Relaxed structures: In0.375Ga0.625As0.875Sb0.125/Al0.75Ga0.25As0.375Sb0.625 on InP(001)

Each layer is strained to the substrate's lattice, and an alloy is one quasirandom cell.

A superlattice of the two layers (Al17As33Ga22In9Sb15), relaxed in r2SCAN:
96
Lattice="8.3226 0 0 0 8.3226 0 0 0 35.7089" pbc="T T T"
In 0.039 0.008 0.7
In 0.012 4.154 0.662
Ga 4.153 4.155 0.814
In 4.122 0.005 0.89
As 6.177 4.15 2.21
As 6.29 0.014 2.331
As 2.151 4.151 2.261
As 2.03 0.012 2.432
Ga 6.239 6.211 3.61
Ga 2.094 2.127 3.743
Ga 6.239 2.116 3.659
Ga 2.094 6.199 3.696
As 8.289 6.138 4.989
As 4.206 6.235 5.045
As 4.209 2.083 5.116
As 8.286 2.191 5.06
Ga 4.252 4.193 6.474
Ga 8.22 4.2 6.487
Ga 4.252 8.283 6.482
In 8.241 8.294 6.504
As 6.23 4.248 7.948
Sb 2.078 4.229 7.958
Sb 2.192 8.245 8.086
As 6.132 8.226 8.062
In 6.196 2.115 9.51
Ga 6.199 6.196 9.498
In 2.118 2.124 9.729
Ga 2.113 6.189 9.675
As 8.277 6.228 10.92
As 4.2 6.12 11.046
As 8.257 2.078 11.121
As 4.224 2.199 11.246
In 8.295 4.209 12.62
In 4.198 8.272 12.597
In 8.282 8.261 12.607
Ga 4.192 4.209 12.652
As 2.172 4.191 14.1
As 2.088 8.3 14.14
As 6.153 4.197 14.163
As 6.231 8.298 14.239
Ga 2.108 2.082 15.472
Ga 6.215 2.106 15.538
Ga 2.11 6.247 15.518
Ga 6.216 6.226 15.594
As 0.025 2.088 16.849
As 4.135 2.073 16.939
As 0.029 6.238 16.888
As 4.133 6.253 16.977
Ga 0.076 4.153 18.22
Al 0.017 0.011 18.253
Ga 4.069 4.154 18.317
Al 4.149 0.01 18.36
As 2.036 0.009 19.695
As 6.295 0.004 19.684
As 2.028 4.158 19.722
Sb 6.279 4.158 19.763
Ga 1.996 2.075 21.109
Al 1.976 6.256 21.089
Al 6.366 1.945 21.207
Al 6.362 6.378 21.206
Sb 4.14 2.036 22.642
As 0.049 6.284 22.65
Sb 4.13 6.287 22.633
As 0.046 2.04 22.653
Al 0.02 4.16 23.993
Al 0.11 0.002 24.114
Al 4.163 4.163 24.171
Al 4.032 8.321 24.295
As 2.027 0.003 25.699
Sb 2.042 4.157 25.707
Sb 6.299 4.165 25.689
Sb 6.276 8.322 25.695
Ga 2.057 1.972 27.205
Al 2.059 6.365 27.192
Al 6.255 2.083 27.301
Al 6.259 6.243 27.313
Sb 0.035 2.031 28.866
Sb 4.118 2.042 28.851
Sb 0.042 6.295 28.874
Sb 4.117 6.284 28.857
Ga 0.12 4.16 30.365
Ga 4.035 4.161 30.404
Al 4.156 0.002 30.548
Al 0.008 0.003 30.551
Sb 6.265 4.162 31.843
As 2.048 4.166 31.889
As 2.074 8.322 31.935
As 6.253 8.321 31.934
Ga 2.022 2.096 33.306
Al 2.003 6.232 33.306
Al 6.334 2.004 33.374
Al 6.329 6.318 33.388
As 0.032 2.065 34.761
As 0.03 6.259 34.774
Sb 4.148 2.14 34.865
Sb 4.14 6.18 34.876
